Relaxed point defects in Na3BiB2O6 (P21/c)

Each is one defect in a periodic cell, named by the atoms that it adds and removes. Nearby atoms may have rearranged, and its site needn't be the most stable one. Unless it was free, the lattice is the bulk crystal's, which may come from another functional.

One O vacancy (B16Bi8Na24O47), relaxed in r2SCAN:
95
Lattice="-5.167 0 -9.6373 9.5548 -6.353 0.1912 -19.1097 0 -0.3824" pbc="T T T"
Na -11.81 -0.65 -9.75
Na -14.144 -5.01 -9.66
Na -8.298 -5.935 -9.573
Na -4.441 -5.006 -9.519
Na 1.5 -5.703 -9.233
O -16.025 -3.756 -8.995
O -5.978 -3.628 -8.709
O -9.937 -4.693 -8.577
O -12.304 -5.101 -8.378
Bi -8.755 -2.688 -8.41
Bi -18.406 -2.631 -8.424
O -0.32 -4.649 -8.322
Na -13.373 -2.737 -8.282
O -2.705 -5.04 -8.195
Na -3.772 -2.684 -8.054
O -1.593 -1.902 -8.069
O -14.541 -0.521 -8.039
O -16.928 -0.712 -7.945
B -11.043 -4.922 -7.798
O -5.01 -0.488 -7.818
B -1.462 -4.831 -7.59
B -15.96 -3.815 -7.624
O -7.407 -0.73 -7.618
O -11.775 -1.429 -7.451
B -6.187 -3.822 -7.39
B -15.727 -0.644 -7.276
B -6.173 -0.635 -7.026
O -14.788 -3.932 -6.918
B -10.589 -1.79 -6.931
O -7.47 -3.698 -6.794
B -1.551 -1.753 -6.716
Na -8.807 -5.734 -6.496
O -5.118 -4.088 -6.515
O 1.945 -3.693 -6.512
O -19.413 -1.953 -6.506
Bi -13.279 -5.834 -6.434
O -10.971 -5.074 -6.449
Bi -3.637 -5.889 -6.34
Na 0.66 -5.794 -6.21
O -1.447 -4.92 -6.238
O -2.685 -1.494 -5.982
O -15.612 -0.658 -5.906
O -10.127 -1.698 -5.685
O -5.99 -0.61 -5.658
Na -14.305 -2.597 -5.167
Na -17.588 -1.69 -5.227
Na -7.925 -1.805 -5.12
Na -4.361 -2.637 -4.917
Na -6.706 -4.641 -4.785
Na -10.279 -3.829 -4.69
Na 2.784 -4.642 -4.556
Na -0.738 -3.727 -4.521
O -8.672 -5.759 -4.121
O 0.912 -5.798 -3.841
O -12.087 -4.917 -3.775
O -13.225 -1.41 -3.668
O -2.516 -4.828 -3.636
Bi -10.926 -0.549 -3.55
Na -15.416 -0.526 -3.534
O -4.906 -4.48 -3.447
O 4.65 -4.437 -3.284
Na -5.943 -0.564 -3.295
Bi -1.53 -0.554 -3.273
O -3.83 -1.347 -3.199
B -13.222 -4.619 -3.056
O -7.148 -2.667 -3.073
O 2.387 -2.708 -2.979
B -3.628 -4.621 -2.882
O -9.535 -2.425 -2.893
B -8.58 -5.707 -2.753
O 0.002 -2.439 -2.743
B 1.015 -5.732 -2.467
B -8.309 -2.522 -2.28
B -13.247 -1.481 -2.3
B 1.244 -2.519 -2.164
O -7.388 -5.61 -2.064
O -9.772 -5.815 -2.004
O 2.206 -5.632 -1.785
B -3.743 -1.412 -1.842
O -0.177 -5.837 -1.727
O -13.175 -4.425 -1.71
Na -11.046 -3.704 -1.71
Bi -5.896 -3.784 -1.551
O -14.441 -1.626 -1.616
O -12.051 -1.291 -1.627
O -3.584 -4.468 -1.527
Na -1.425 -3.804 -1.437
Bi 3.655 -3.684 -1.353
O -2.485 -1.112 -1.312
O -4.835 -1.694 -1.046
O -8.15 -2.554 -0.913
O 1.453 -2.485 -0.808
Na -16.228 -0.632 -0.503
Na -10.176 -1.396 -0.376
Na -0.584 -1.493 -0.123
